Relaxed structures: Fm-3m Al(110) on Fm-3m Rb2Se(110)

4 cells of Al(110) on 1 of Rb2Se(110), with [1-10] along [1-10]; the film is strained by +0.5% and +0.5% in the plane and −0.1% along its normal. The learned potential PET-MAD placed the film on the substrate, for up to three pairs of terminations. DFT then relaxed up to 6 Å on each side of the interface, with the rest of the substrate held and the rest of the film rigid, and the same atoms of each slab alone.

The interface (Al36Rb14Se7), relaxed in r2SCAN+rVV10:
57
Lattice="5.6517 0 0 0 7.9927 0 0 0 44.8" pbc="T T F"
Rb 2.819 1.882 6.981
Rb 2.82 6.105 6.979
Se 5.64 7.99 7.187
Se 2.818 3.995 9.736
Rb 5.649 2.016 9.885
Rb 5.647 5.972 9.89
Se 0 0 12.666
Rb 2.826 1.998 12.666
Rb 2.826 5.994 12.666
Rb 0 1.998 15.492
Se 2.826 3.996 15.492
Rb 0 5.994 15.492
Se 0 0 18.317
Rb 2.826 1.998 18.317
Rb 2.826 5.994 18.317
Rb 5.639 2.03 21.122
Se 2.815 3.988 21.105
Rb 5.641 5.944 21.114
Se 5.643 7.977 23.888
Rb 2.821 2.001 23.965
Rb 2.82 5.963 23.966
Al 5.633 7.975 26.36
Al 5.631 3.978 26.642
Al 2.807 7.975 26.841
Al 2.804 3.978 26.864
Al 1.353 1.942 27.971
Al 4.258 1.943 27.971
Al 1.353 6.014 27.97
Al 4.258 6.013 27.971
Al 5.631 3.978 29.432
Al 5.631 7.974 29.449
Al 2.805 3.978 29.519
Al 2.805 7.974 29.515
Al 1.387 1.987 30.87
Al 4.222 1.987 30.871
Al 1.387 5.968 30.87
Al 4.222 5.968 30.87
Al 2.804 3.977 32.352
Al 5.63 3.977 32.352
Al 2.804 7.974 32.352
Al 5.63 7.974 32.352
Al 1.392 1.978 33.785
Al 4.218 1.978 33.785
Al 1.392 5.974 33.785
Al 4.218 5.974 33.785
Al 2.805 3.976 35.151
Al 5.631 3.976 35.151
Al 2.805 7.973 35.151
Al 5.631 7.973 35.151
Al 1.391 1.978 36.615
Al 4.217 1.978 36.615
Al 1.391 5.974 36.615
Al 4.217 5.974 36.615
Al 2.804 3.974 37.922
Al 5.63 3.974 37.922
Al 2.804 7.97 37.922
Al 5.63 7.97 37.922

The strained slab of Fm-3m Al(110) alone (Al36), relaxed in r2SCAN+rVV10:
36
Lattice="5.6517 0 0 0 7.9927 0 0 0 25.6" pbc="T T F"
Al 2.802 3.975 7.152
Al 5.628 3.975 7.152
Al 2.802 7.972 7.152
Al 5.628 7.972 7.152
Al 1.389 1.977 8.441
Al 4.215 1.977 8.441
Al 1.389 5.973 8.441
Al 4.215 5.973 8.441
Al 2.802 3.976 9.922
Al 5.628 3.976 9.922
Al 2.802 7.972 9.922
Al 5.628 7.972 9.922
Al 1.389 1.978 11.316
Al 4.215 1.978 11.316
Al 1.389 5.974 11.316
Al 4.215 5.974 11.316
Al 2.801 3.976 12.795
Al 5.627 3.976 12.795
Al 2.801 7.972 12.795
Al 5.627 7.972 12.795
Al 1.389 1.976 14.228
Al 4.215 1.976 14.228
Al 1.389 5.973 14.228
Al 4.215 5.973 14.228
Al 2.802 3.975 15.594
Al 5.628 3.975 15.594
Al 2.802 7.971 15.594
Al 5.628 7.971 15.594
Al 1.388 1.977 17.058
Al 4.214 1.977 17.058
Al 1.388 5.973 17.058
Al 4.214 5.973 17.058
Al 2.801 3.973 18.364
Al 5.627 3.973 18.364
Al 2.801 7.969 18.364
Al 5.627 7.969 18.364
